Relaxed crystal structures

SrMgF4 (Cmcm), relaxed in r2SCAN:
{"group": "Cmcm", "cell": {"a": 4.03, "b": 14.582, "c": 5.511}, "sites": [["Sr", "4c", 0, 0.3358, 0.25], ["Mg", "4c", 0, 0.0904, 0.25], ["F", "4a", 0, 0, 0], ["F", "4c", 0, 0.6001, 0.25], ["F", "8f", 0, 0.1873, 0.0014]]}

MgBe2F6 (C2), relaxed in r2SCAN:
{"group": "C2", "cell": {"a": 6.923, "b": 8.886, "c": 5.044, "beta": 96.61}, "sites": [["Mg", "2a", 0, 0.3352, 0], ["Be", "4c", 0.8886, 0.0237, 0.2311], ["F", "2a", 0, 0.9631, 0], ["F", "2b", 0, 0.9734, 0.5], ["F", "4c", 0.8822, 0.1969, 0.2125], ["F", "4c", 0.183, 0.4561, 0.1977]]}

MgBeF4 (C2/m), relaxed in r2SCAN:
{"group": "C2/m", "cell": {"a": 9.852, "b": 5.862, "c": 6.438, "beta": 78.2}, "sites": [["Mg", "4i", 0.8777, 0, 0.2044], ["Be", "4i", 0.2048, 0, 0.2616], ["F", "4i", 0.0816, 0, 0.1276], ["F", "4i", 0.8609, 0, 0.5035], ["F", "8j", 0.7916, 0.2854, 0.1968]]}

MgBeF4 (I-4), relaxed in r2SCAN:
{"group": "I-4", "cell": {"a": 5.443, "c": 7.82}, "sites": [["Mg", "2a", 0, 0, 0], ["Be", "2c", 0, 0.5, 0.25], ["F", "8g", 0.0564, 0.2747, 0.1362]]}

MgBeF4 (Cmcm), relaxed in r2SCAN:
{"group": "Cmcm", "cell": {"a": 6.388, "b": 7.038, "c": 5.988}, "sites": [["Mg", "4c", 0, 0.0614, 0.25], ["Be", "4c", 0, 0.6691, 0.25], ["F", "8f", 0, 0.1816, 0.5489], ["F", "8g", 0.1984, 0.5528, 0.25]]}

MgBe2F6 (P1), relaxed in r2SCAN:
{"group": "P1", "cell": {"a": 4.56, "b": 4.968, "c": 5.272, "alpha": 78.21, "beta": 84.4, "gamma": 69.75}, "sites": [["Mg", "1a", 0, 0, 0], ["Be", "1a", 0.3658, 0.4141, 0.7186], ["Be", "1a", 0.8894, 0.4541, 0.3958], ["F", "1a", 0.0419, 0.2576, 0.2016], ["F", "1a", 0.073, 0.3191, 0.6692], ["F", "1a", 0.2521, 0.692, 0.8315], ["F", "1a", 0.5459, 0.4625, 0.4574], ["F", "1a", 0.5777, 0.1446, 0.8914], ["F", "1a", 0.9076, 0.7563, 0.3074]]}
